Relaxed structures: I-42d AgInSe2(110) on Pnma LaYO3(100)

2 cells of AgInSe2(110) on 2 of LaYO3(100), with [1-10] along [010]; the film is strained by −0.4% and −2.1% in the plane and +1.2% along its normal. The learned potential PET-MAD placed the film on the substrate, for up to three pairs of terminations. DFT then relaxed up to 6 Å on each side of the interface, with the rest of the substrate held and the rest of the film rigid, and the same atoms of each slab alone.

The interface (22 Ag, 22 In, 24 La, 72 O, 44 Se and 24 Y atoms), relaxed in r2SCAN+rVV10:
208
Lattice="0 8.4871 0 -11.7352 0 0 0 0 56" pbc="T T F"
O -6.617 0.135 7.453
O -0.75 0.135 7.453
O -6.617 4.106 7.456
O -0.749 4.106 7.456
O -9.453 2.12 7.921
O -3.586 2.12 7.921
La -5.918 6.365 8.104
La -0.051 6.365 8.104
Y -8.633 0.098 8.314
Y -2.766 0.098 8.314
Y -8.634 4.144 8.316
Y -2.766 4.144 8.316
La -11.673 2.122 8.408
La -5.805 2.122 8.408
O -8.161 6.364 8.525
O -2.293 6.364 8.525
O -10.469 4.877 9.478
O -4.601 4.877 9.478
O -10.47 7.856 9.474
O -4.602 7.856 9.474
O -7.727 0.545 10.187
O -1.86 0.545 10.187
O -7.726 3.692 10.186
O -1.858 3.692 10.186
O -10.963 2.121 10.865
O -5.096 2.121 10.865
La -8.936 6.365 10.95
La -3.069 6.365 10.95
Y -11.706 0.01 11.269
Y -5.838 0.01 11.269
Y -11.704 4.232 11.269
Y -5.836 4.232 11.269
La -8.714 2.121 11.63
La -2.847 2.121 11.63
O -6.588 6.366 11.57
O -0.72 6.366 11.57
O -9.928 4.83 12.473
O -4.06 4.83 12.473
O -9.928 7.901 12.473
O -4.06 7.901 12.473
O -6.994 0.587 13.154
O -1.126 0.587 13.154
O -6.994 3.657 13.154
O -1.126 3.657 13.154
O -9.565 2.122 13.968
O -3.697 2.122 13.968
La -11.642 6.365 14.03
La -5.774 6.365 14.03
Y -8.801 0 14.332
Y -2.934 0 14.332
Y -8.801 4.244 14.332
Y -2.934 4.244 14.332
La -5.961 2.122 14.634
La -0.093 2.122 14.634
O -8.038 6.365 14.696
O -2.17 6.365 14.696
O -10.609 4.83 15.51
O -4.741 4.83 15.51
O -10.609 7.901 15.51
O -4.741 7.901 15.51
O -7.675 0.587 16.191
O -1.808 0.587 16.191
O -7.675 3.657 16.191
O -1.808 3.657 16.191
O -10.971 2.122 17.006
O -5.104 2.122 17.006
La -8.895 6.365 17.067
La -3.027 6.365 17.067
Y -5.868 0 17.369
Y 0 0 17.369
Y -5.868 4.244 17.369
Y 0 4.244 17.369
La -8.708 2.122 17.671
La -2.841 2.122 17.671
O -6.631 6.365 17.733
O -0.764 6.365 17.733
O -9.928 4.83 18.547
O -4.06 4.83 18.547
O -9.928 7.901 18.547
O -4.06 7.901 18.547
O -6.994 0.587 19.228
O -1.126 0.587 19.228
O -6.994 3.657 19.228
O -1.126 3.657 19.228
O -3.674 2.125 20.108
O -9.516 2.119 20.178
La -5.796 6.382 20.208
Y -2.938 0.012 20.346
Y -8.796 4.257 20.338
La -11.721 6.346 20.296
Y -2.935 4.235 20.381
Y -8.789 8.473 20.368
La -5.989 2.104 20.728
La -0.113 2.143 20.739
O -8.105 6.361 20.715
O -2.299 6.37 20.669
O -10.62 4.647 21.564
O -4.751 8.007 21.578
O -4.672 4.831 21.659
O -10.524 7.964 21.655
O -1.726 0.491 22.234
O -7.569 0.629 22.205
O -1.736 3.618 22.221
O -7.558 3.739 22.218
O -5.186 2.162 23.035
O -0.629 6.347 22.965
La -2.953 6.46 23.047
O -11.185 2.08 23.115
La -8.803 6.285 23.07
O -6.531 6.379 23.263
La -8.914 2.208 23.364
La -2.982 2.036 23.485
Y -11.712 4.311 23.486
Y -5.773 4.322 23.457
Y -11.654 8.37 23.455
Y -5.829 8.46 23.491
O -9.649 4.439 24.233
O -3.776 8.307 24.256
O -3.762 4.479 24.47
O -9.634 8.234 24.459
Se -7.055 1.939 25.835
Se -0.988 6.301 26.011
Se -1.264 2.357 26.11
Ag -8.384 4.253 26.15
Ag -2.544 8.415 26.211
In -2.834 4.566 26.317
Se -6.968 6.491 26.255
In -8.705 8.438 26.297
Ag -5.899 2.108 28.169
Se -4.151 0.097 28.334
In -11.549 2.258 28.305
Se -9.986 4.322 28.295
Se -10.227 0.035 28.357
Se -4.346 4.279 28.366
Ag -0.018 6.301 28.412
In -5.695 6.501 28.493
Ag -8.711 0.236 30.481
In -2.768 0.174 30.523
Se -7.1 2.287 30.526
Se -1.242 2.267 30.475
In -8.645 4.368 30.519
Ag -2.841 4.35 30.498
Se -7.216 6.537 30.575
Se -1.338 6.498 30.618
Se -4.2 0.139 32.692
Ag -11.593 2.245 32.717
In -5.7 2.247 32.721
Se -10.068 4.383 32.692
In -11.568 6.49 32.721
Ag -5.726 6.488 32.717
Se -10.069 0.111 32.751
Se -4.201 4.354 32.751
In -8.633 0.124 34.914
Ag -2.794 0.128 34.914
Se -7.137 2.234 34.884
Se -1.264 2.261 34.94
Ag -8.661 4.372 34.914
In -2.765 4.367 34.914
Se -7.132 6.505 34.94
Se -1.269 6.478 34.884
Se -10.068 0.139 37.077
Se -4.201 0.111 37.135
In -11.568 2.247 37.105
Ag -5.726 2.245 37.102
Se -10.069 4.354 37.135
Se -4.2 4.383 37.077
Ag -11.593 6.488 37.102
In -5.7 6.49 37.105
Ag -8.661 0.128 39.298
In -2.765 0.124 39.298
Se -1.269 2.234 39.268
Se -7.132 2.261 39.325
In -8.633 4.367 39.298
Ag -2.794 4.372 39.298
Se -7.137 6.478 39.268
Se -1.264 6.505 39.325
Se -10.069 0.111 41.52
Se -4.2 0.139 41.461
Ag -11.593 2.245 41.486
In -5.7 2.247 41.489
Se -10.068 4.383 41.461
Se -4.201 4.354 41.52
In -11.568 6.49 41.489
Ag -5.726 6.488 41.486
In -8.64 0.101 43.674
Ag -2.77 0.133 43.66
Se -7.131 2.218 43.686
Se -1.228 2.276 43.707
In -2.773 4.345 43.674
Ag -8.638 4.376 43.66
Se -7.096 6.52 43.707
Se -1.263 6.462 43.686
Se -10.204 0.084 45.746
Se -4.336 4.327 45.746
In -11.466 2.354 45.847
In -5.598 6.597 45.847
Se -4.238 0.307 45.851
Se -10.105 4.551 45.851
Ag -6.122 2.286 46.151
Ag -0.255 6.529 46.151
In -2.227 0.04 47.428
Ag -8.202 0.328 47.354
In -8.094 4.284 47.428
Ag -2.334 4.572 47.354
Se -1.125 2.28 48.015
Se -6.993 6.524 48.015
Se -7.107 2.299 48.561
Se -1.239 6.542 48.561

The strained slab of I-42d AgInSe2(110) alone (22 Ag, 22 In and 44 Se atoms), relaxed in r2SCAN+rVV10:
88
Lattice="0 8.4871 0 -11.7352 0 0 0 0 36" pbc="T T F"
Se -7.137 2.205 6.542
Se -1.269 6.449 6.542
Se -1.167 2.221 7.083
Se -7.034 6.465 7.083
In -8.139 0.221 7.658
In -2.271 4.465 7.659
Ag -8.202 4.171 7.755
Ag -2.334 8.415 7.755
Ag -6.123 2.236 8.925
Ag -0.256 6.48 8.925
In -11.496 2.174 9.249
In -5.628 6.418 9.249
Se -4.263 4.213 9.264
Se -10.13 8.457 9.263
Se -4.337 0.19 9.354
Se -10.205 4.433 9.354
Ag -8.644 0.143 11.449
In -2.786 0.158 11.437
Se -1.253 2.235 11.397
Se -7.132 2.293 11.41
In -8.654 4.401 11.437
Ag -2.776 4.387 11.449
Se -7.12 6.478 11.397
Se -1.264 6.536 11.41
Se -10.087 0.104 13.649
Se -4.218 0.133 13.591
Ag -11.611 2.239 13.616
In -5.718 2.24 13.619
Se -4.219 4.348 13.649
Se -10.086 4.376 13.591
In -11.586 6.484 13.619
Ag -5.744 6.482 13.616
In -8.651 0.118 15.812
Ag -2.812 0.122 15.812
Se -7.155 2.228 15.782
Se -1.283 2.255 15.838
Ag -8.679 4.365 15.812
In -2.783 4.361 15.812
Se -7.15 6.499 15.838
Se -1.287 6.472 15.782
Se -10.086 0.133 17.975
Se -4.219 0.104 18.033
In -11.586 2.24 18.003
Ag -5.744 2.239 18
Se -10.087 4.348 18.033
Se -4.218 4.376 17.975
Ag -11.611 6.482 18
In -5.718 6.484 18.003
Ag -8.679 0.122 20.196
In -2.783 0.118 20.196
Se -1.287 2.228 20.166
Se -7.15 2.255 20.223
In -8.651 4.361 20.196
Ag -2.812 4.365 20.196
Se -7.155 6.472 20.166
Se -1.283 6.499 20.223
Se -10.087 0.104 22.418
Se -4.218 0.133 22.359
Ag -11.611 2.239 22.384
In -5.718 2.24 22.387
Se -4.219 4.348 22.418
Se -10.086 4.376 22.359
In -11.586 6.484 22.387
Ag -5.744 6.482 22.384
In -8.659 0.095 24.572
Ag -2.788 0.127 24.558
Se -7.149 2.212 24.584
Se -1.246 2.27 24.606
In -2.791 4.338 24.572
Ag -8.656 4.37 24.558
Se -7.114 6.513 24.606
Se -1.282 6.455 24.584
Se -10.222 0.077 26.644
Se -4.354 4.321 26.644
Se -4.256 0.301 26.749
In -11.484 2.347 26.745
Se -10.124 4.545 26.749
In -5.617 6.591 26.745
Ag -6.141 2.28 27.05
Ag -0.273 6.523 27.05
In -2.245 0.034 28.326
Ag -8.22 0.322 28.252
In -8.112 4.277 28.326
Ag -2.352 4.566 28.252
Se -1.144 2.274 28.913
Se -7.011 6.517 28.913
Se -7.125 2.292 29.459
Se -1.257 6.536 29.459
